Relaxed structures from a DFT study of atomic Cl adsorbed on Mo(321) precovered with 9.0 Cl per nm²

They can include metastable forms and reference structures, such as a clean host or a free molecule. Learned potentials proposed many of the starting structures, and made any amorphous part.

A slab (Cl11Mo66), relaxed in rev-vdW-DF2 with the first 30 atoms held:
77
Lattice="9.9571 0 0 -1.9914 11.1768 0 0 0 22.5" pbc="T T F"
Mo 0 0 6
Mo 7.966 1.863 6
Mo 5.974 3.726 6
Mo 3.983 5.588 6
Mo 1.991 7.451 6
Mo 0 9.314 6
Mo 2.987 0.532 6.841
Mo 0.996 2.395 6.841
Mo 8.961 4.258 6.841
Mo 6.97 6.121 6.841
Mo 4.978 7.983 6.841
Mo 2.987 9.846 6.841
Mo 5.974 1.065 7.683
Mo 3.983 2.927 7.683
Mo 1.991 4.79 7.683
Mo 0 6.653 7.683
Mo 7.966 8.516 7.683
Mo 5.974 10.379 7.683
Mo 8.961 1.597 8.525
Mo 6.97 3.46 8.525
Mo 4.978 5.322 8.525
Mo 2.987 7.185 8.525
Mo 0.996 9.048 8.525
Mo -0.996 10.911 8.525
Mo 3.983 0.266 9.366
Mo 1.991 2.129 9.366
Mo 0 3.992 9.366
Mo 7.966 5.854 9.366
Mo 5.974 7.717 9.366
Mo 3.983 9.58 9.366
Mo 6.986 0.791 10.182
Mo 4.987 2.672 10.198
Mo 3.001 4.548 10.215
Mo 1.01 6.398 10.224
Mo -0.966 8.26 10.225
Mo 6.99 10.125 10.218
Mo 0.021 1.31 11.02
Mo 8.002 3.179 11.03
Mo 6.009 5.049 11.072
Mo 4.008 6.901 11.075
Mo 2.031 8.763 11.115
Mo 0.043 10.634 11.097
Mo 3.014 1.888 11.835
Mo 7.019 7.456 11.835
Mo 1.002 3.707 11.896
Mo -0.978 5.619 11.901
Mo 5.004 9.297 11.884
Mo 3.017 11.174 11.892
Mo 6.058 2.352 12.684
Mo 7.978 0.439 12.792
Mo 4.012 4.141 12.781
Mo 1.987 5.975 12.824
Mo 0.052 7.926 12.81
Mo 8.014 9.728 12.781
Mo 0.862 1.065 13.467
Mo 8.908 3.061 13.453
Mo 7.013 4.774 13.491
Mo 5.013 6.672 13.522
Mo 2.999 8.586 13.544
Mo 1.047 10.602 13.522
Mo 4.309 1.644 14.281
Mo 1.846 3.33 14.272
Mo 7.978 7.149 14.325
Mo 5.861 8.96 14.261
Mo 4.042 10.896 14.424
Mo -0.007 5.222 14.469
Cl 8.82 1.263 15.101
Cl 3.082 6.671 15.073
Cl 1.013 8.783 15.06
Cl 3.953 3.79 15.422
Cl 7.944 9.422 15.431
Cl 2.178 0.768 15.604
Cl 6.226 5.77 15.643
Cl 5.474 1.114 16.368
Cl 0.821 3.895 16.404
Cl -0.732 6.547 16.378
Cl 4.8 9.447 16.387

A slab (Cl11Mo66), relaxed in rev-vdW-DF2 with the first 30 atoms held:
77
Lattice="9.9571 0 0 -1.9914 11.1768 0 0 0 22.5" pbc="T T F"
Mo 0 0 6
Mo 7.966 1.863 6
Mo 5.974 3.726 6
Mo 3.983 5.588 6
Mo 1.991 7.451 6
Mo 0 9.314 6
Mo 2.987 0.532 6.841
Mo 0.996 2.395 6.841
Mo 8.961 4.258 6.841
Mo 6.97 6.121 6.841
Mo 4.978 7.983 6.841
Mo 2.987 9.846 6.841
Mo 5.974 1.065 7.683
Mo 3.983 2.927 7.683
Mo 1.991 4.79 7.683
Mo 0 6.653 7.683
Mo 7.966 8.516 7.683
Mo 5.974 10.379 7.683
Mo 8.961 1.597 8.525
Mo 6.97 3.46 8.525
Mo 4.978 5.322 8.525
Mo 2.987 7.185 8.525
Mo 0.996 9.048 8.525
Mo -0.996 10.911 8.525
Mo 3.983 0.266 9.366
Mo 1.991 2.129 9.366
Mo 0 3.992 9.366
Mo 7.966 5.854 9.366
Mo 5.974 7.717 9.366
Mo 3.983 9.58 9.366
Mo 6.981 0.813 10.22
Mo 4.999 2.677 10.226
Mo 3.005 4.54 10.23
Mo 1.026 6.383 10.2
Mo -0.978 8.258 10.206
Mo 6.983 10.126 10.185
Mo 0.02 1.306 11.007
Mo 0.033 10.638 11.019
Mo 8.002 3.19 11.079
Mo 6.013 5.038 11.116
Mo 4.013 6.903 11.074
Mo 2.044 8.75 11.076
Mo 2.995 1.866 11.836
Mo 6.999 7.475 11.823
Mo 4.985 0.01 11.885
Mo 1.03 3.726 11.905
Mo -0.976 5.593 11.906
Mo 4.986 9.309 11.899
Mo 7.974 0.433 12.745
Mo 0.045 7.944 12.669
Mo 6.02 2.303 12.797
Mo 4.013 4.12 12.824
Mo 1.974 6.031 12.837
Mo 8.011 9.803 12.756
Mo 1.012 1.077 13.428
Mo 8.982 2.907 13.432
Mo 1.03 10.424 13.447
Mo 4.994 6.698 13.525
Mo 7.033 4.896 13.565
Mo 2.98 8.608 13.571
Mo 3.997 1.506 14.326
Mo 1.824 3.332 14.341
Mo 8.068 7.235 14.26
Mo 5.892 9.036 14.28
Mo 0.019 5.359 14.431
Mo 3.996 10.881 14.443
Cl 7.19 2.972 15.104
Cl 3.027 6.686 15.073
Cl 8.029 9.574 15.303
Cl 4.013 3.788 15.399
Cl 1.439 9.272 15.536
Cl 6.216 6.098 15.692
Cl 1.771 1.236 15.82
Cl -0.606 6.806 16.293
Cl 5.105 0.916 16.403
Cl 0.874 4.204 16.411
Cl 4.984 9.642 16.419

A slab (Cl11Mo66), relaxed in rev-vdW-DF2 with the first 30 atoms held:
77
Lattice="9.9571 0 0 -1.9914 11.1768 0 0 0 22.5" pbc="T T F"
Mo 0 0 6
Mo 7.966 1.863 6
Mo 5.974 3.726 6
Mo 3.983 5.588 6
Mo 1.991 7.451 6
Mo 0 9.314 6
Mo 2.987 0.532 6.841
Mo 0.996 2.395 6.841
Mo 8.961 4.258 6.841
Mo 6.97 6.121 6.841
Mo 4.978 7.983 6.841
Mo 2.987 9.846 6.841
Mo 5.974 1.065 7.683
Mo 3.983 2.927 7.683
Mo 1.991 4.79 7.683
Mo 0 6.653 7.683
Mo 7.966 8.516 7.683
Mo 5.974 10.379 7.683
Mo 8.961 1.597 8.525
Mo 6.97 3.46 8.525
Mo 4.978 5.322 8.525
Mo 2.987 7.185 8.525
Mo 0.996 9.048 8.525
Mo -0.996 10.911 8.525
Mo 3.983 0.266 9.366
Mo 1.991 2.129 9.366
Mo 0 3.992 9.366
Mo 7.966 5.854 9.366
Mo 5.974 7.717 9.366
Mo 3.983 9.58 9.366
Mo 6.987 0.818 10.22
Mo 4.995 2.672 10.223
Mo 3.024 4.526 10.197
Mo 1.008 6.408 10.201
Mo -0.981 8.253 10.21
Mo 6.989 10.125 10.217
Mo 2.013 8.775 11.02
Mo 0.031 1.31 11.074
Mo 7.982 3.178 11.055
Mo 6.017 5.044 11.111
Mo 4.039 6.908 11.064
Mo 0.037 10.632 11.102
Mo 1.044 3.734 11.777
Mo 5.016 9.34 11.834
Mo 3.008 1.873 11.908
Mo -0.97 5.565 11.897
Mo 7.009 7.456 11.894
Mo 3.008 11.163 11.889
Mo 2.028 6.007 12.685
Mo 8.007 0.409 12.787
Mo 5.967 2.251 12.811
Mo 4.021 4.22 12.797
Mo 0.035 7.827 12.806
Mo 8.046 9.753 12.782
Mo 2.912 8.497 13.442
Mo 0.999 1.229 13.514
Mo 8.952 2.955 13.475
Mo 5.005 6.819 13.518
Mo 6.969 4.896 13.569
Mo 0.987 10.426 13.555
Mo 0.097 5.198 14.242
Mo 1.993 3.443 14.3
Mo 6.187 8.979 14.303
Mo 3.833 10.816 14.277
Mo 3.994 1.502 14.431
Mo 7.994 7.096 14.445
Cl 7.022 2.95 15.058
Cl 4.903 5.036 15.092
Cl 1.052 8.444 15.078
Cl -0.981 10.591 15.08
Cl 7.94 0.032 15.437
Cl 4.121 8.095 15.63
Cl 0.123 2.45 15.728
Cl 3.195 2.872 16.349
Cl 4.775 0.168 16.415
Cl -0.698 5.927 16.361
Cl 7.194 8.262 16.441

A slab (Cl11Mo66), relaxed in rev-vdW-DF2 with the first 30 atoms held:
77
Lattice="9.9571 0 0 -1.9914 11.1768 0 0 0 22.5" pbc="T T F"
Mo 0 0 6
Mo 7.966 1.863 6
Mo 5.974 3.726 6
Mo 3.983 5.588 6
Mo 1.991 7.451 6
Mo 0 9.314 6
Mo 2.987 0.532 6.841
Mo 0.996 2.395 6.841
Mo 8.961 4.258 6.841
Mo 6.97 6.121 6.841
Mo 4.978 7.983 6.841
Mo 2.987 9.846 6.841
Mo 5.974 1.065 7.683
Mo 3.983 2.927 7.683
Mo 1.991 4.79 7.683
Mo 0 6.653 7.683
Mo 7.966 8.516 7.683
Mo 5.974 10.379 7.683
Mo 8.961 1.597 8.525
Mo 6.97 3.46 8.525
Mo 4.978 5.322 8.525
Mo 2.987 7.185 8.525
Mo 0.996 9.048 8.525
Mo -0.996 10.911 8.525
Mo 3.983 0.266 9.366
Mo 1.991 2.129 9.366
Mo 0 3.992 9.366
Mo 7.966 5.854 9.366
Mo 5.974 7.717 9.366
Mo 3.983 9.58 9.366
Mo 6.987 0.797 10.193
Mo 4.991 2.685 10.209
Mo 2.995 4.538 10.218
Mo 1.018 6.404 10.221
Mo -0.971 8.268 10.224
Mo 6.988 10.106 10.197
Mo 0.034 1.303 11.04
Mo 0.026 10.622 11.045
Mo 8.01 3.188 11.055
Mo 5.998 5.056 11.055
Mo 4.019 6.901 11.112
Mo 2.031 8.773 11.104
Mo 5.001 0.019 11.848
Mo -0.952 5.597 11.835
Mo 2.981 1.85 11.879
Mo 1.013 3.755 11.896
Mo 6.997 7.436 11.874
Mo 4.996 9.325 11.91
Mo 7.992 0.517 12.716
Mo 5.985 2.312 12.673
Mo 3.978 4.111 12.804
Mo 2.034 6.062 12.806
Mo 0.05 7.877 12.795
Mo 7.965 9.758 12.804
Mo 0.97 1.195 13.448
Mo 8.985 2.886 13.483
Mo 6.998 4.793 13.51
Mo 4.992 6.701 13.543
Mo 3.023 8.711 13.533
Mo 0.96 10.424 13.51
Mo 3.936 1.546 14.307
Mo -0.017 5.263 14.328
Mo 7.834 7.106 14.259
Mo 4.194 11.075 14.347
Mo 1.938 3.398 14.433
Mo 6.01 9.004 14.396
Cl 3.002 6.853 15.036
Cl 5.076 4.744 15.05
Cl -1.095 10.576 15.089
Cl -0.041 7.541 15.415
Cl 8.16 3.829 15.613
Cl 2.198 9.854 15.667
Cl 5.76 1.727 15.945
Cl 2.661 1.984 16.338
Cl 5.544 10.413 16.295
Cl 1.22 4.68 16.385
Cl 6.748 7.541 16.376

A slab (Cl10Mo66), relaxed in rev-vdW-DF2 with the first 30 atoms held:
76
Lattice="9.9571 0 0 -1.9914 11.1768 0 0 0 22.5" pbc="T T F"
Mo 0 0 6
Mo 7.966 1.863 6
Mo 5.974 3.726 6
Mo 3.983 5.588 6
Mo 1.991 7.451 6
Mo 0 9.314 6
Mo 2.987 0.532 6.841
Mo 0.996 2.395 6.841
Mo 8.961 4.258 6.841
Mo 6.97 6.121 6.841
Mo 4.978 7.983 6.841
Mo 2.987 9.846 6.841
Mo 5.974 1.065 7.683
Mo 3.983 2.927 7.683
Mo 1.991 4.79 7.683
Mo 0 6.653 7.683
Mo 7.966 8.516 7.683
Mo 5.974 10.379 7.683
Mo 8.961 1.597 8.525
Mo 6.97 3.46 8.525
Mo 4.978 5.322 8.525
Mo 2.987 7.185 8.525
Mo 0.996 9.048 8.525
Mo -0.996 10.911 8.525
Mo 3.983 0.266 9.366
Mo 1.991 2.129 9.366
Mo 0 3.992 9.366
Mo 7.966 5.854 9.366
Mo 5.974 7.717 9.366
Mo 3.983 9.58 9.366
Mo 6.992 0.801 10.189
Mo 4.992 2.68 10.214
Mo 2.995 4.531 10.216
Mo 1.012 6.4 10.223
Mo -0.975 8.271 10.226
Mo 6.996 10.109 10.193
Mo 0.042 1.309 11.041
Mo 8.015 3.193 11.057
Mo 6 5.054 11.063
Mo 4.013 6.888 11.098
Mo 2.014 8.766 11.101
Mo 0.038 10.624 11.066
Mo 4.989 9.304 11.845
Mo 5.026 0.005 11.861
Mo 2.993 1.852 11.888
Mo 1.015 3.757 11.9
Mo -0.961 5.603 11.851
Mo 6.993 7.446 11.896
Mo 8.027 0.521 12.695
Mo 6.011 2.307 12.677
Mo 3.984 4.111 12.807
Mo 2.018 6.043 12.808
Mo 0.029 7.874 12.811
Mo 7.973 9.787 12.793
Mo 0.993 1.208 13.464
Mo 8.989 2.889 13.483
Mo 7.009 4.8 13.527
Mo 4.974 6.694 13.533
Mo 3.001 8.644 13.503
Mo 0.98 10.456 13.553
Mo 4.135 10.897 14.239
Mo 3.987 1.563 14.32
Mo -0.049 5.284 14.332
Mo 7.775 7.149 14.291
Mo 5.938 9.103 14.321
Mo 1.958 3.385 14.454
Cl 2.988 6.804 15.044
Cl 5.083 4.722 15.065
Cl -1.062 10.604 15.112
Cl -0.075 7.54 15.427
Cl 8.136 3.799 15.615
Cl 2.275 9.765 15.683
Cl 5.927 1.409 15.975
Cl 2.832 2.089 16.378
Cl 1.17 4.655 16.385
Cl 6.698 8.081 16.386
